Relaxed structures from a DFT study of the reaction O-H* + SiMe3(NMe2) → O-SiMe3* + HNMe2 (first ligand exchange) on α-quartz SiO2(0001) with 9.7 geminal silanols per nm²

They can include metastable forms and reference structures, such as a clean host or a free molecule. Learned potentials proposed many of the starting structures, and made any amorphous part.

A slab (C5H43NO84Si36), relaxed in r2SCAN+rVV10 with the first 56 atoms held:
169
Lattice="12.8783 0 0 -6.4392 11.153 0 0 0 27.5" pbc="T T F"
O 4.898 0.035 6
H 0.004 0.703 6.009
O 0.299 1.628 6
H 8.283 2.296 6.009
O 8.578 3.221 6
H 3.683 3.89 6.009
O 3.978 4.815 6
H -0.916 5.483 6.009
O -0.621 6.408 6
H 7.363 7.076 6.009
O 7.658 8.001 6
H 2.764 8.669 6.009
O 3.058 9.595 6
H -1.836 10.263 6.009
H 6.634 0.006 6.192
H 2.035 1.599 6.192
H 10.314 3.192 6.192
H 5.714 4.786 6.192
H 1.115 6.379 6.192
H -3.484 7.972 6.192
H 4.794 9.565 6.192
O 7.541 0.274 6.441
O 2.942 1.867 6.441
O -1.658 3.46 6.441
O 6.621 5.053 6.441
O 2.022 6.647 6.441
O -2.578 8.24 6.441
O 5.701 9.833 6.441
Si 4.106 0.968 7.098
Si -0.493 2.562 7.098
Si 7.786 4.155 7.098
Si 3.187 5.748 7.098
Si -1.413 7.341 7.098
Si 6.866 8.935 7.098
Si 2.267 10.528 7.098
O 9.677 0.513 7.697
O 5.077 2.107 7.697
O 0.478 3.7 7.697
O 8.757 5.293 7.697
O 4.157 6.887 7.697
O -0.442 8.48 7.697
O -5.042 10.073 7.697
O -0.869 1.538 8.291
O 7.41 3.131 8.291
O 2.81 4.724 8.291
O -1.789 6.317 8.291
O 6.49 7.911 8.291
O 1.891 9.504 8.291
O -2.709 11.097 8.291
Si 10.744 0.739 8.89
Si 6.144 2.333 8.89
Si 1.545 3.926 8.89
Si -3.054 5.519 8.89
Si 5.225 7.113 8.89
Si 0.625 8.706 8.89
Si -3.974 10.299 8.89
O 6.61 0.914 9.495
O 2.019 2.514 9.503
O 10.29 4.096 9.483
O 5.695 5.692 9.483
O 1.092 7.287 9.488
O -3.496 8.884 9.493
O 4.812 10.471 9.455
O 10.068 1.566 10.1
O 5.464 3.166 10.094
O 0.857 4.77 10.092
O 9.157 6.359 10.1
O 4.535 7.942 10.086
O -0.057 9.538 10.095
O -4.656 11.137 10.09
Si 1.744 1.471 10.708
Si 10.023 3.063 10.697
Si 5.423 4.66 10.694
Si 0.821 6.262 10.708
Si -3.764 7.853 10.709
Si 4.498 9.445 10.66
Si -0.113 11.03 10.704
O 3.027 9.696 11.264
O 4.869 0.073 11.37
O 0.285 1.675 11.373
O 8.565 3.261 11.367
O 3.972 4.86 11.375
O -0.609 6.499 11.422
O 7.652 8.061 11.37
O 7.453 0.108 11.843
O 2.877 1.696 11.84
O -1.714 3.307 11.816
O 6.567 4.899 11.811
O 1.977 6.495 11.816
O -2.631 8.096 11.839
O 5.604 9.656 11.816
Si 2.348 10.577 12.433
Si 4.164 0.985 12.506
Si -0.421 2.615 12.483
Si 7.86 4.207 12.473
Si 3.268 5.807 12.48
Si -1.333 7.435 12.533
Si 6.921 8.998 12.468
O 9.842 0.53 12.95
O 5.242 2.067 13.025
O 0.659 3.697 12.994
O 8.942 5.292 12.973
O 4.341 6.897 12.985
O -4.93 10.135 12.955
O -0.289 8.531 13.083
O 1.991 9.657 13.704
O 3.7 0.137 13.8
O -0.888 1.791 13.794
O 7.398 3.386 13.785
O 2.813 4.984 13.797
O -1.809 6.582 13.824
O 6.495 8.164 13.79
Si 10.732 0.885 14.257
Si 6.174 2.455 14.292
Si 1.57 4.07 14.282
Si -3.048 5.651 14.28
Si 5.253 7.251 14.276
Si 0.711 8.873 14.321
Si -4.04 10.451 14.276
O 6.948 1.239 15.018
O 2.309 2.84 15.024
O -2.291 4.405 14.989
O 5.994 5.996 14.984
O 1.391 7.583 15.04
O 5.023 10.79 14.985
H 0.986 6.696 15.129
H -3.866 8.273 15.103
O -3.488 9.17 15.062
H 0.544 0.091 15.234
O 1.498 0.287 15.23
H 6.628 0.306 15.155
H 8.837 1.601 15.219
H 1.905 1.954 15.165
H 10.177 3.534 15.164
H -0.325 4.781 15.242
H 5.585 5.124 15.159
H 4.624 9.914 15.151
O 9.798 1.779 15.26
H 4.294 3.164 15.283
O 5.25 3.355 15.305
O 0.63 4.975 15.276
H 7.912 6.276 15.254
O 8.862 6.494 15.294
H 3.37 7.933 15.267
O 4.324 8.129 15.301
O -0.013 9.857 15.37
H 4.46 0.383 16.387
H -0.257 9.554 16.363
H -1.379 7.404 16.971
H -2.561 8.678 17.254
C 4.13 0.369 17.429
H -3.269 11.004 17.462
H 7.465 0.636 17.593
H 3.958 1.404 17.736
H 0.885 7.673 17.684
C -1.671 8.202 17.662
N -0.579 9.178 17.775
C 0.631 8.536 18.304
H 1.47 9.23 18.273
Si -1.021 10.74 18.518
C 6.969 0.618 18.565
H -1.908 7.743 18.629
H 6.712 1.651 18.813
H 7.684 0.269 19.312
H 0.494 8.188 19.336
H -2.6 9.86 20.226
C -1.683 10.454 20.241
H 4.519 0.255 20.719
H -0.958 9.941 20.877

A slab (C5H43NO84Si36), relaxed in r2SCAN+rVV10 with the first 56 atoms held:
169
Lattice="12.8783 0 0 -6.4392 11.153 0 0 0 27.5" pbc="T T F"
O 4.898 0.035 6
H 0.004 0.703 6.009
O 0.299 1.628 6
H 8.283 2.296 6.009
O 8.578 3.221 6
H 3.683 3.89 6.009
O 3.978 4.815 6
H -0.916 5.483 6.009
O -0.621 6.408 6
H 7.363 7.076 6.009
O 7.658 8.001 6
H 2.764 8.669 6.009
O 3.058 9.595 6
H -1.836 10.263 6.009
H 6.634 0.006 6.192
H 2.035 1.599 6.192
H 10.314 3.192 6.192
H 5.714 4.786 6.192
H 1.115 6.379 6.192
H -3.484 7.972 6.192
H 4.794 9.565 6.192
O 7.541 0.274 6.441
O 2.942 1.867 6.441
O -1.658 3.46 6.441
O 6.621 5.053 6.441
O 2.022 6.647 6.441
O -2.578 8.24 6.441
O 5.701 9.833 6.441
Si 4.106 0.968 7.098
Si -0.493 2.562 7.098
Si 7.786 4.155 7.098
Si 3.187 5.748 7.098
Si -1.413 7.341 7.098
Si 6.866 8.935 7.098
Si 2.267 10.528 7.098
O 9.677 0.513 7.697
O 5.077 2.107 7.697
O 0.478 3.7 7.697
O 8.757 5.293 7.697
O 4.157 6.887 7.697
O -0.442 8.48 7.697
O -5.042 10.073 7.697
O -0.869 1.538 8.291
O 7.41 3.131 8.291
O 2.81 4.724 8.291
O -1.789 6.317 8.291
O 6.49 7.911 8.291
O 1.891 9.504 8.291
O -2.709 11.097 8.291
Si 10.744 0.739 8.89
Si 6.144 2.333 8.89
Si 1.545 3.926 8.89
Si -3.054 5.519 8.89
Si 5.225 7.113 8.89
Si 0.625 8.706 8.89
Si -3.974 10.299 8.89
O 6.613 0.915 9.496
O 2.018 2.513 9.5
O 10.291 4.097 9.485
O 5.693 5.69 9.48
O 1.09 7.286 9.488
O -3.497 8.882 9.488
O 4.808 10.471 9.457
O 10.067 1.566 10.098
O 5.463 3.167 10.094
O 0.858 4.768 10.092
O 9.152 6.36 10.097
O 4.539 7.943 10.089
O -0.055 9.541 10.094
O -4.655 11.137 10.091
Si 1.746 1.472 10.708
Si 10.022 3.063 10.698
Si 5.423 4.661 10.694
Si 0.82 6.26 10.707
Si -3.766 7.854 10.705
Si 4.501 9.445 10.665
Si -0.106 11.032 10.706
O 3.031 9.688 11.275
O 4.877 0.077 11.373
O 0.288 1.676 11.376
O 8.565 3.262 11.367
O 3.974 4.864 11.378
O -0.615 6.487 11.414
O 7.654 8.069 11.371
O 7.462 0.108 11.843
O 2.883 1.699 11.837
O -1.714 3.302 11.817
O 6.571 4.905 11.805
O 1.975 6.496 11.815
O -2.631 8.094 11.831
O 5.61 9.662 11.818
Si 2.352 10.573 12.442
Si 4.171 0.993 12.506
Si -0.42 2.614 12.485
Si 7.863 4.214 12.47
Si 3.266 5.81 12.482
Si -1.334 7.43 12.523
Si 6.925 9.005 12.472
O 9.851 0.52 12.961
O 5.247 2.08 13.022
O 0.655 3.703 12.992
O 8.946 5.299 12.965
O 4.337 6.902 12.988
O -4.928 10.141 12.967
O -0.28 8.524 13.053
O 1.984 9.658 13.714
O 3.709 0.146 13.8
O -0.882 1.788 13.797
O 7.4 3.402 13.787
O 2.808 4.99 13.799
O -1.806 6.584 13.821
O 6.497 8.165 13.789
Si 10.741 0.881 14.266
Si 6.175 2.469 14.291
Si 1.564 4.075 14.282
Si -3.043 5.649 14.275
Si 5.254 7.255 14.277
Si 0.681 8.891 14.313
Si -4.016 10.443 14.278
O 6.943 1.255 15.025
O 2.304 2.84 15.017
O -2.283 4.399 14.974
O 5.993 6 14.986
O -3.438 9.147 15.024
O 5.034 10.792 15.003
H 6.612 0.315 15.121
H 0.942 6.724 15.145
O 1.338 7.615 15.077
H -3.85 8.269 15.11
H 8.841 1.599 15.222
H 1.906 1.954 15.164
H 10.182 3.532 15.159
H -0.33 4.778 15.243
H 5.584 5.128 15.163
H 4.637 9.915 15.171
H 0.583 0.065 15.283
O 1.536 0.262 15.264
O 9.802 1.774 15.267
H 4.292 3.181 15.277
O 5.248 3.37 15.302
O 0.623 4.977 15.277
H 7.918 6.266 15.259
O 8.869 6.481 15.3
H 3.376 7.958 15.276
O 4.332 8.138 15.303
O -0.083 9.907 15.298
H -0.318 9.692 16.32
H 2.383 10.025 16.816
H -1.515 7.677 16.989
H -2.672 9.737 17.245
H 6.948 1.164 17.609
H 0.129 7.485 17.621
H 2.33 8.453 17.618
N -0.652 9.444 17.736
H 4.608 0.039 17.79
C -0.827 7.985 17.783
C 2.292 9.531 17.787
C -1.94 10.121 17.957
H 3.17 9.803 18.377
C 7.064 0.787 18.629
H -1.242 7.656 18.742
Si 0.739 10.083 18.656
H 7.99 1.21 19.028
H -2.318 9.958 18.974
H 6.24 1.174 19.23
H 0.816 8.341 20.433
C 0.681 9.425 20.403
H -0.268 9.659 20.892
H 1.477 9.87 21.005

A slab (C5H43NO84Si36), relaxed in r2SCAN+rVV10 with the first 56 atoms held:
169
Lattice="12.8783 0 0 -6.4392 11.153 0 0 0 27.5" pbc="T T F"
O 4.898 0.035 6
H 0.004 0.703 6.009
O 0.299 1.628 6
H 8.283 2.296 6.009
O 8.578 3.221 6
H 3.683 3.89 6.009
O 3.978 4.815 6
H -0.916 5.483 6.009
O -0.621 6.408 6
H 7.363 7.076 6.009
O 7.658 8.001 6
H 2.764 8.669 6.009
O 3.058 9.595 6
H -1.836 10.263 6.009
H 6.634 0.006 6.192
H 2.035 1.599 6.192
H 10.314 3.192 6.192
H 5.714 4.786 6.192
H 1.115 6.379 6.192
H -3.484 7.972 6.192
H 4.794 9.565 6.192
O 7.541 0.274 6.441
O 2.942 1.867 6.441
O -1.658 3.46 6.441
O 6.621 5.053 6.441
O 2.022 6.647 6.441
O -2.578 8.24 6.441
O 5.701 9.833 6.441
Si 4.106 0.968 7.098
Si -0.493 2.562 7.098
Si 7.786 4.155 7.098
Si 3.187 5.748 7.098
Si -1.413 7.341 7.098
Si 6.866 8.935 7.098
Si 2.267 10.528 7.098
O 9.677 0.513 7.697
O 5.077 2.107 7.697
O 0.478 3.7 7.697
O 8.757 5.293 7.697
O 4.157 6.887 7.697
O -0.442 8.48 7.697
O -5.042 10.073 7.697
O -0.869 1.538 8.291
O 7.41 3.131 8.291
O 2.81 4.724 8.291
O -1.789 6.317 8.291
O 6.49 7.911 8.291
O 1.891 9.504 8.291
O -2.709 11.097 8.291
Si 10.744 0.739 8.89
Si 6.144 2.333 8.89
Si 1.545 3.926 8.89
Si -3.054 5.519 8.89
Si 5.225 7.113 8.89
Si 0.625 8.706 8.89
Si -3.974 10.299 8.89
O 6.61 0.913 9.494
O 2.018 2.514 9.502
O 10.29 4.096 9.483
O 5.695 5.692 9.482
O 1.091 7.287 9.489
O -3.496 8.884 9.492
O 4.81 10.471 9.456
O 10.068 1.567 10.099
O 5.464 3.166 10.094
O 0.857 4.77 10.091
O 9.157 6.359 10.099
O 4.535 7.942 10.086
O -0.057 9.539 10.095
O -4.657 11.137 10.09
Si 1.743 1.472 10.708
Si 10.024 3.064 10.697
Si 5.424 4.66 10.695
Si 0.821 6.262 10.708
Si -3.764 7.853 10.709
Si 4.499 9.445 10.662
Si -0.111 11.031 10.703
O 3.028 9.694 11.268
O 4.871 0.075 11.371
O 0.284 1.675 11.374
O 8.567 3.262 11.366
O 3.973 4.861 11.376
O -0.609 6.497 11.423
O 7.652 8.061 11.37
O 7.456 0.11 11.841
O 2.878 1.696 11.839
O -1.712 3.308 11.815
O 6.569 4.901 11.809
O 1.977 6.495 11.816
O -2.63 8.096 11.837
O 5.607 9.657 11.816
Si 2.348 10.578 12.435
Si 4.165 0.988 12.505
Si -0.421 2.615 12.484
Si 7.862 4.209 12.473
Si 3.268 5.806 12.481
Si -1.333 7.434 12.533
Si 6.922 8.999 12.469
O 9.845 0.53 12.951
O 5.24 2.073 13.024
O 0.661 3.697 12.994
O 8.943 5.293 12.972
O 4.341 6.897 12.985
O -4.927 10.133 12.956
O -0.287 8.53 13.08
O 1.987 9.662 13.706
O 3.703 0.138 13.799
O -0.888 1.792 13.795
O 7.399 3.389 13.785
O 2.814 4.983 13.798
O -1.81 6.583 13.825
O 6.495 8.164 13.789
Si 10.732 0.885 14.259
Si 6.174 2.458 14.291
Si 1.57 4.07 14.283
Si -3.048 5.652 14.282
Si 5.252 7.253 14.277
Si 0.706 8.876 14.321
Si -4.036 10.451 14.277
O 6.945 1.238 15.013
O 2.306 2.84 15.028
O -2.291 4.406 14.99
O 5.993 5.998 14.985
O 1.387 7.59 15.045
O 5.026 10.791 14.986
H 6.622 0.306 15.149
H 0.984 6.702 15.134
H -3.864 8.275 15.106
O -3.485 9.171 15.066
H 0.548 0.092 15.238
O 1.501 0.29 15.228
H 8.836 1.598 15.221
H 1.904 1.952 15.165
H 10.177 3.536 15.167
H -0.325 4.782 15.241
H 5.585 5.126 15.162
H 4.626 9.916 15.155
O 9.796 1.778 15.261
H 4.298 3.166 15.29
O 5.253 3.359 15.306
O 0.629 4.978 15.275
H 7.911 6.277 15.254
O 8.861 6.494 15.295
H 3.369 7.937 15.267
O 4.324 8.131 15.3
O -0.025 9.862 15.364
H 4.434 0.417 16.4
H -0.26 9.568 16.361
H -1.343 7.407 17
H -2.545 8.666 17.273
C 4.095 0.361 17.437
H -3.278 10.95 17.446
H 7.421 0.696 17.559
H 0.92 7.722 17.693
C -1.646 8.208 17.682
H 3.87 1.377 17.77
N -0.569 9.203 17.781
C 0.656 8.586 18.307
H 1.483 9.294 18.264
C 6.938 0.673 18.538
Si -1.03 10.763 18.518
H -1.873 7.756 18.655
H 6.661 1.702 18.784
H 7.671 0.345 19.277
H 0.533 8.246 19.343
H -2.585 9.89 20.253
C -1.667 10.48 20.251
H 4.548 0.282 20.734
H -0.933 9.965 20.875

A slab (C5H43NO84Si36), relaxed in r2SCAN+rVV10 with the first 56 atoms held:
169
Lattice="12.8783 0 0 -6.4392 11.153 0 0 0 27.5" pbc="T T F"
O 4.898 0.035 6
H 0.004 0.703 6.009
O 0.299 1.628 6
H 8.283 2.296 6.009
O 8.578 3.222 6
H 3.683 3.89 6.009
O 3.978 4.815 6
H -0.916 5.483 6.009
O -0.621 6.408 6
H 7.363 7.076 6.009
O 7.658 8.001 6
H 2.764 8.669 6.009
O 3.058 9.595 6
H -1.836 10.263 6.009
H 6.634 0.006 6.192
H 2.035 1.599 6.192
H 10.314 3.192 6.192
H 5.714 4.786 6.192
H 1.115 6.379 6.192
H -3.484 7.972 6.192
H 4.794 9.565 6.192
O 7.541 0.274 6.441
O 2.942 1.867 6.441
O -1.658 3.46 6.441
O 6.621 5.054 6.441
O 2.022 6.647 6.441
O -2.578 8.24 6.441
O 5.701 9.833 6.441
Si 4.106 0.968 7.098
Si -0.493 2.562 7.098
Si 7.786 4.155 7.098
Si 3.186 5.748 7.098
Si -1.413 7.342 7.098
Si 6.866 8.935 7.098
Si 2.267 10.528 7.098
O 9.677 0.514 7.697
O 5.077 2.107 7.697
O 0.478 3.7 7.697
O 8.757 5.293 7.697
O 4.157 6.887 7.697
O -0.442 8.48 7.697
O -5.042 10.073 7.697
O -0.869 1.538 8.291
O 7.41 3.131 8.291
O 2.81 4.724 8.291
O -1.789 6.317 8.291
O 6.49 7.911 8.291
O 1.891 9.504 8.291
O -2.709 11.097 8.291
Si 10.744 0.739 8.89
Si 6.144 2.333 8.89
Si 1.545 3.926 8.89
Si -3.054 5.519 8.89
Si 5.224 7.113 8.89
Si 0.625 8.706 8.89
Si -3.974 10.299 8.89
O 6.609 0.914 9.495
O 2.018 2.514 9.503
O 10.29 4.095 9.483
O 5.695 5.693 9.484
O 1.09 7.287 9.489
O -3.496 8.883 9.492
O 4.811 10.471 9.455
O 10.068 1.566 10.1
O 5.464 3.167 10.095
O 0.857 4.77 10.092
O 9.158 6.359 10.1
O 4.533 7.942 10.086
O -0.057 9.539 10.095
O -4.657 11.137 10.09
Si 1.743 1.472 10.708
Si 10.022 3.063 10.697
Si 5.423 4.66 10.695
Si 0.821 6.262 10.709
Si -3.764 7.853 10.709
Si 4.497 9.445 10.661
Si -0.112 11.031 10.704
O 3.026 9.695 11.266
O 4.87 0.074 11.371
O 0.284 1.675 11.374
O 8.565 3.261 11.365
O 3.972 4.86 11.376
O -0.608 6.498 11.425
O 7.652 8.062 11.369
O 7.454 0.11 11.842
O 2.877 1.696 11.841
O -1.714 3.306 11.816
O 6.568 4.899 11.811
O 1.978 6.495 11.816
O -2.631 8.096 11.838
O 5.604 9.656 11.816
Si 2.348 10.578 12.434
Si 4.164 0.986 12.507
Si -0.422 2.615 12.483
Si 7.861 4.205 12.473
Si 3.268 5.805 12.482
Si -1.333 7.435 12.534
Si 6.921 8.999 12.467
O 9.844 0.53 12.95
O 5.241 2.068 13.028
O 0.658 3.699 12.993
O 8.942 5.29 12.972
O 4.342 6.895 12.986
O -4.931 10.136 12.954
O -0.289 8.531 13.083
O 1.989 9.661 13.705
O 3.7 0.136 13.8
O -0.888 1.791 13.794
O 7.4 3.383 13.784
O 2.813 4.982 13.797
O -1.812 6.583 13.825
O 6.497 8.163 13.788
Si 10.733 0.884 14.258
Si 6.174 2.455 14.294
Si 1.568 4.07 14.282
Si -3.049 5.65 14.281
Si 5.255 7.251 14.276
Si 0.71 8.873 14.322
Si -4.04 10.451 14.275
O 6.945 1.238 15.022
O 2.303 2.838 15.025
O -2.289 4.405 14.989
O 5.997 5.996 14.985
O 1.393 7.584 15.039
O 5.027 10.789 14.983
H 0.988 6.698 15.129
H -3.873 8.273 15.101
O -3.489 9.167 15.058
H 0.543 0.089 15.233
O 1.496 0.285 15.23
H 6.624 0.306 15.16
H 8.838 1.597 15.223
H 1.901 1.951 15.165
H 10.179 3.535 15.167
H -0.326 4.782 15.242
H 5.588 5.124 15.161
H 4.628 9.913 15.152
O 9.798 1.775 15.262
H 4.298 3.168 15.287
O 5.253 3.36 15.306
O 0.629 4.977 15.275
H 7.908 6.27 15.253
O 8.859 6.489 15.296
H 3.372 7.935 15.266
O 4.326 8.129 15.3
O -0.015 9.855 15.373
H 4.446 0.376 16.406
H -0.254 9.549 16.365
H -1.343 7.377 16.947
H -2.546 8.632 17.228
C 4.1 0.325 17.441
H -3.285 10.935 17.444
H 7.42 0.649 17.626
C -1.654 8.165 17.641
H 0.913 7.678 17.677
H 3.894 1.346 17.772
N -0.578 9.156 17.775
C 0.637 8.525 18.308
H 1.464 9.234 18.3
Si -1.049 10.702 18.531
C 6.923 0.607 18.597
H -1.896 7.694 18.601
H 6.646 1.631 18.86
H 7.644 0.261 19.34
H 0.493 8.158 19.332
H -2.623 9.778 20.219
C -1.719 10.391 20.246
H 4.46 0.183 20.73
H -0.989 9.887 20.884

A slab (C3H36O84Si36), relaxed in r2SCAN+rVV10 with the first 56 atoms held:
159
Lattice="12.8783 0 0 -6.4392 11.153 0 0 0 27.5" pbc="T T F"
O 4.898 0.035 6
H 0.004 0.703 6.009
O 0.299 1.628 6
H 8.283 2.296 6.009
O 8.578 3.221 6
H 3.683 3.89 6.009
O 3.978 4.815 6
H -0.916 5.483 6.009
O -0.621 6.408 6
H 7.363 7.076 6.009
O 7.658 8.001 6
H 2.764 8.669 6.009
O 3.058 9.595 6
H -1.836 10.263 6.009
H 6.634 0.006 6.192
H 2.035 1.599 6.192
H 10.314 3.192 6.192
H 5.714 4.786 6.192
H 1.115 6.379 6.192
H -3.484 7.972 6.192
H 4.794 9.565 6.192
O 7.541 0.274 6.441
O 2.942 1.867 6.441
O -1.658 3.46 6.441
O 6.621 5.053 6.441
O 2.022 6.647 6.441
O -2.578 8.24 6.441
O 5.701 9.833 6.441
Si 4.106 0.968 7.098
Si -0.493 2.562 7.098
Si 7.786 4.155 7.098
Si 3.187 5.748 7.098
Si -1.413 7.341 7.098
Si 6.866 8.935 7.098
Si 2.267 10.528 7.098
O 9.677 0.513 7.697
O 5.077 2.107 7.697
O 0.478 3.7 7.697
O 8.757 5.293 7.697
O 4.157 6.887 7.697
O -0.442 8.48 7.697
O -5.042 10.073 7.697
O -0.869 1.538 8.291
O 7.41 3.131 8.291
O 2.81 4.724 8.291
O -1.789 6.317 8.291
O 6.49 7.911 8.291
O 1.891 9.504 8.291
O -2.709 11.097 8.291
Si 10.744 0.739 8.89
Si 6.144 2.333 8.89
Si 1.545 3.926 8.89
Si -3.054 5.519 8.89
Si 5.225 7.113 8.89
Si 0.625 8.706 8.89
Si -3.974 10.299 8.89
O 6.614 0.912 9.487
O 2.017 2.512 9.499
O 10.292 4.098 9.486
O 5.699 5.693 9.482
O 1.093 7.286 9.487
O -3.494 8.884 9.49
O 4.793 10.47 9.467
O 10.068 1.569 10.098
O 5.466 3.166 10.095
O 0.859 4.77 10.093
O 9.156 6.36 10.099
O 4.535 7.942 10.088
O -0.054 9.538 10.097
O -4.66 11.135 10.088
Si 1.738 1.471 10.704
Si 10.024 3.065 10.699
Si 5.428 4.661 10.694
Si 0.827 6.262 10.707
Si -3.763 7.855 10.706
Si 4.496 9.441 10.675
Si -0.106 11.033 10.698
O 3.031 9.674 11.308
O 4.875 0.081 11.362
O 0.279 1.678 11.367
O 8.566 3.26 11.367
O 3.976 4.864 11.369
O -0.603 6.499 11.421
O 7.657 8.067 11.372
O 7.463 0.116 11.832
O 2.871 1.692 11.837
O -1.715 3.305 11.82
O 6.571 4.898 11.812
O 1.983 6.497 11.814
O -2.626 8.097 11.832
O 5.615 9.661 11.817
Si 4.166 0.993 12.493
Si -0.42 2.615 12.484
Si 7.864 4.206 12.475
Si 3.274 5.807 12.479
Si -1.334 7.43 12.529
Si 6.93 9.005 12.472
Si 2.345 10.587 12.451
O 9.849 0.532 12.962
O 5.235 2.09 13.001
O 0.661 3.699 12.99
O 8.946 5.287 12.977
O 4.349 6.897 12.983
O -4.921 10.142 12.961
O -0.29 8.532 13.078
O 1.95 9.712 13.746
O 3.727 0.139 13.792
O -0.874 1.785 13.794
O 7.4 3.38 13.786
O 2.824 4.973 13.789
O -1.804 6.576 13.819
O 6.505 8.164 13.789
Si 10.751 0.877 14.266
Si 6.16 2.465 14.274
Si 1.581 4.061 14.276
Si -3.039 5.645 14.285
Si 5.262 7.251 14.274
Si 0.716 8.832 14.314
Si -4.004 10.437 14.271
O 6.923 1.22 14.978
O 2.324 2.823 15.001
O -2.275 4.398 14.982
O 6.004 5.992 14.975
O 1.46 7.545 14.962
O -3.416 9.141 15.004
O 5.043 10.778 14.982
H 6.539 0.333 15.121
H 1.043 6.673 15.125
H -3.839 8.271 15.116
H 8.865 1.585 15.245
H 1.924 1.94 15.164
H 10.192 3.533 15.177
H 5.586 5.131 15.17
H 4.637 9.909 15.168
H 0.602 0.058 15.29
O 1.553 0.256 15.26
O 9.821 1.769 15.275
H 4.288 3.16 15.287
O 5.244 3.35 15.301
H -0.302 4.78 15.263
O 0.655 4.967 15.281
H 7.921 6.268 15.264
O 8.871 6.485 15.3
H 3.379 7.92 15.263
O 4.331 8.126 15.297
O -0.063 9.71 15.43
H -2.013 7.681 16.76
H -2.538 10.732 17.005
H -0.397 7.033 17.105
Si -0.391 9.515 17.07
H 5.252 0.7 17.264
C -1.107 7.824 17.353
C -1.583 10.865 17.516
H 1.955 8.971 17.649
H 1.663 10.711 17.761
C 1.23 9.727 17.961
H -1.377 7.699 18.405
H -1.78 10.859 18.591
H 1.105 9.635 19.042

A slab (C3H36O84Si36), relaxed in r2SCAN+rVV10 with the first 56 atoms held:
159
Lattice="12.8783 0 0 -6.4392 11.153 0 0 0 27.5" pbc="T T F"
O 4.898 0.035 6
H 0.004 0.703 6.009
O 0.299 1.628 6
H 8.283 2.296 6.009
O 8.578 3.221 6
H 3.683 3.89 6.009
O 3.978 4.815 6
H -0.916 5.483 6.009
O -0.621 6.408 6
H 7.363 7.076 6.009
O 7.658 8.001 6
H 2.764 8.669 6.009
O 3.058 9.595 6
H -1.836 10.263 6.009
H 6.634 0.006 6.192
H 2.035 1.599 6.192
H 10.314 3.192 6.192
H 5.714 4.786 6.192
H 1.115 6.379 6.192
H -3.484 7.972 6.192
H 4.794 9.565 6.192
O 7.541 0.274 6.441
O 2.942 1.867 6.441
O -1.658 3.46 6.441
O 6.621 5.053 6.441
O 2.022 6.647 6.441
O -2.578 8.24 6.441
O 5.701 9.833 6.441
Si 4.106 0.968 7.098
Si -0.493 2.562 7.098
Si 7.786 4.155 7.098
Si 3.187 5.748 7.098
Si -1.413 7.341 7.098
Si 6.866 8.935 7.098
Si 2.267 10.528 7.098
O 9.677 0.513 7.697
O 5.077 2.107 7.697
O 0.478 3.7 7.697
O 8.757 5.293 7.697
O 4.157 6.887 7.697
O -0.442 8.48 7.697
O -5.042 10.073 7.697
O -0.869 1.538 8.291
O 7.41 3.131 8.291
O 2.81 4.724 8.291
O -1.789 6.317 8.291
O 6.49 7.911 8.291
O 1.891 9.504 8.291
O -2.709 11.097 8.291
Si 10.744 0.739 8.89
Si 6.144 2.333 8.89
Si 1.545 3.926 8.89
Si -3.054 5.519 8.89
Si 5.225 7.113 8.89
Si 0.625 8.706 8.89
Si -3.974 10.299 8.89
O 6.614 0.91 9.481
O 2.012 2.5 9.471
O 10.27 4.094 9.491
O 5.69 5.69 9.48
O 1.114 7.29 9.485
O -3.5 8.881 9.487
O 4.781 10.474 9.486
O 10.062 1.572 10.097
O 5.469 3.167 10.094
O 0.884 4.764 10.102
O 9.148 6.356 10.095
O 4.554 7.948 10.1
O -0.054 9.535 10.095
O -4.656 11.133 10.095
Si 1.75 1.478 10.692
Si 10.012 3.063 10.708
Si 5.435 4.661 10.699
Si 0.861 6.261 10.705
Si -3.767 7.848 10.699
Si 4.514 9.444 10.702
Si -0.091 11.031 10.695
O 4.891 0.072 11.367
O 0.304 1.694 11.381
O 8.574 3.249 11.423
O 3.989 4.857 11.389
O -0.592 6.474 11.377
O 7.662 8.054 11.381
O 3.065 9.65 11.383
O 7.497 0.118 11.805
O 2.903 1.726 11.795
O -1.707 3.318 11.807
O 6.591 4.913 11.797
O 2.01 6.498 11.821
O -2.622 8.076 11.818
O 5.659 9.681 11.82
Si 4.2 1.043 12.461
Si -0.408 2.648 12.476
Si 7.853 4.212 12.508
Si 3.292 5.795 12.506
Si -1.316 7.406 12.479
Si 6.957 9 12.485
Si 2.354 10.601 12.484
O 5.298 2.124 12.929
O 9.87 0.538 12.985
O 0.648 3.755 12.98
O 8.933 5.305 13.005
O 4.39 6.852 13.03
O -0.268 8.516 12.994
O -4.845 10.089 12.99
O 3.735 0.246 13.789
O -0.861 1.835 13.797
O 7.348 3.449 13.839
O 2.814 4.974 13.81
O -1.757 6.56 13.784
O 6.503 8.171 13.801
O 1.9 9.77 13.794
Si 10.762 0.936 14.281
Si 6.165 2.424 14.275
Si 1.552 4.088 14.286
Si -3.026 5.69 14.28
Si 5.218 7.338 14.332
Si 0.649 8.868 14.282
Si -3.939 10.477 14.279
O 7.047 1.184 14.852
O 2.258 2.82 14.995
O 1.404 7.617 14.981
O -3.176 9.248 15.004
O 5.058 10.86 15.032
O -2.332 4.464 15.068
H 6.628 0.357 15.159
H 8.861 1.639 15.214
H 1.849 1.948 15.17
H 4.208 2.981 15.215
H 10.149 3.577 15.203
H 7.978 6.53 15.164
H 1.003 6.746 15.176
O 8.936 6.658 15.242
H 3.279 8.111 15.151
O 4.231 8.324 15.191
H -3.566 8.363 15.163
H 4.635 9.984 15.169
H 0.598 0.005 15.265
O 1.552 0.203 15.282
O 9.815 1.85 15.251
H -0.313 4.808 15.306
O 0.64 5.001 15.294
O 5.835 6.183 15.275
H -1.221 9.591 15.287
O -0.26 9.752 15.311
O 5.162 3.006 15.396
Si 5.769 5.966 16.95
H 6.765 3.694 17.04
H 3.741 4.548 16.991
H 8.025 4.948 17.08
H 3.317 6.264 17.104
C 7.023 4.68 17.422
C 4.034 5.504 17.426
H 7.262 7.9 17.389
H 5.564 8.391 17.491
C 6.267 7.59 17.723
H 7.066 4.614 18.513
H 3.948 5.415 18.512
H 6.313 7.492 18.811
